Relaxed surfaces of Ra19In9N9 (C2/m)

Miller indices refer to the conventional cell with roughly a = 57.1 Å, b = 7.9 Å, c = 10.0 Å, beta = 97.1°. A slab's termination, or an adsorbate's site, needn't be the most stable one. Unless it was free, the lattice is the bulk crystal's, which may come from another functional.

A (100) slab (18 In, 18 N and 38 Ra atoms), relaxed in r2SCAN+rVV10 with the first 53 atoms held:
74
Lattice="8.1103 0 0 0 10.3171 0 0 0 45.1319" pbc="T T F"
Ra 2.037 5.042 12.513
Ra 6.074 5.042 12.513
N 2.078 0.027 12.743
N 6.032 0.027 12.743
Ra 0 1.568 13.589
Ra 4.055 1.674 13.699
N 4.055 7.102 13.759
Ra 2.095 8.656 14.927
Ra 6.015 8.656 14.927
Ra 4.055 5.791 15.966
In 0 5.596 16.348
In 1.581 3.1 16.585
In 6.529 3.1 16.585
N 4.055 8.317 17.056
Ra 4.055 0.558 17.757
In 0 1.023 17.95
In 0 4.073 19.11
Ra 2.2 7.914 19.161
Ra 5.91 7.914 19.161
Ra 4.055 4.132 19.345
N 4.055 10.037 20.291
N 4.055 6.433 20.635
Ra 2.064 1.283 21.267
Ra 6.046 1.283 21.267
N 4.055 3.104 21.829
Ra 2.183 5.187 22.337
Ra 5.927 5.187 22.337
Ra 4.055 8.47 22.618
In 0 8.475 22.848
N 4.055 5.741 24.332
Ra 4.055 2.934 24.664
In 1.482 10.25 24.705
In 6.628 10.25 24.705
In 0 2.632 24.76
Ra 2.158 6.619 26.049
Ra 5.952 6.619 26.049
In 0 0.289 27.339
In 1.482 2.987 27.393
In 6.628 2.987 27.393
Ra 4.055 10.303 27.434
N 4.055 7.497 27.767
In 0 4.762 29.251
Ra 4.055 4.767 29.481
Ra 2.183 8.051 29.762
Ra 5.927 8.051 29.762
N 4.055 10.133 30.269
Ra 2.064 1.637 30.832
Ra 6.046 1.637 30.832
N 4.055 6.804 31.464
N 4.055 3.201 31.808
Ra 4.055 9.106 32.753
Ra 2.2 5.323 32.938
Ra 5.91 5.323 32.938
Ra 8.002 8.063 8.303
Ra 4.036 5.161 9.232
Ra 8.097 4.706 9.254
N 8.092 10.006 9.777
N 1.819 6.426 10.109
N 6.224 6.471 10.087
Ra 1.956 1.417 10.363
Ra 6.139 1.427 10.372
N 8.106 3.095 11.307
Ra 4.09 8.452 11.425
N 4.06 3.571 11.626
Ra 0.039 8.459 11.74
In 8.108 9.15 32.819
In 0.009 1.64 34.06
Ra 3.974 2.371 34.589
N 4.777 4.87 35.323
In 0.091 7.435 35.369
In 6.499 9.898 35.533
In 1.539 9.951 35.588
Ra 6.957 4.123 36.499
Ra 4.027 7.076 36.488

A (100) slab (18 In, 18 N and 38 Ra atoms), relaxed in r2SCAN+rVV10 with the first 50 atoms held:
74
Lattice="8.1103 0 0 0 10.3171 0 0 0 44.0924" pbc="T T F"
Ra 2.037 5.042 12.513
Ra 6.074 5.042 12.513
N 2.078 0.027 12.743
N 6.032 0.027 12.743
Ra 0 1.568 13.589
Ra 4.055 1.674 13.699
N 4.055 7.102 13.759
Ra 2.095 8.656 14.927
Ra 6.015 8.656 14.927
Ra 4.055 5.791 15.966
In 0 5.596 16.348
In 1.581 3.1 16.585
In 6.529 3.1 16.585
N 4.055 8.317 17.056
Ra 4.055 0.558 17.757
In 0 1.023 17.95
In 0 4.073 19.11
Ra 2.2 7.914 19.161
Ra 5.91 7.914 19.161
Ra 4.055 4.132 19.345
N 4.055 10.037 20.291
N 4.055 6.433 20.635
Ra 2.064 1.283 21.267
Ra 6.046 1.283 21.267
N 4.055 3.104 21.829
Ra 2.183 5.187 22.337
Ra 5.927 5.187 22.337
Ra 4.055 8.47 22.618
In 0 8.475 22.848
N 4.055 5.741 24.332
Ra 4.055 2.934 24.664
In 1.482 10.25 24.705
In 6.628 10.25 24.705
In 0 2.632 24.76
Ra 2.158 6.619 26.049
Ra 5.952 6.619 26.049
In 0 0.289 27.339
In 1.482 2.987 27.393
In 6.628 2.987 27.393
Ra 4.055 10.303 27.434
N 4.055 7.497 27.767
In 0 4.762 29.251
Ra 4.055 4.767 29.481
Ra 2.183 8.051 29.762
Ra 5.927 8.051 29.762
N 4.055 10.133 30.269
Ra 2.064 1.637 30.832
Ra 6.046 1.637 30.832
N 4.055 6.804 31.464
N 4.055 3.201 31.808
Ra 1.891 8.39 8.151
Ra 6.219 8.39 8.151
Ra 0 4.96 9.143
Ra 4.055 4.993 9.264
N 0 9.641 9.366
N 1.993 6.53 10.031
N 6.118 6.53 10.031
Ra 1.947 1.494 10.38
Ra 6.163 1.494 10.38
N 0 3.166 11.195
N 4.055 3.51 11.606
Ra 0 8.373 11.564
Ra 4.055 8.517 11.568
In 0 9.19 32.662
Ra 2.208 5.367 32.878
Ra 5.902 5.367 32.878
Ra 4.055 9.05 32.874
In 0 1.383 34.208
Ra 4.055 2.642 34.651
N 4.055 5.279 34.733
In 0 7.803 35.186
In 1.773 10.004 35.744
In 6.337 10.004 35.744
Ra 4.055 6.936 36.559
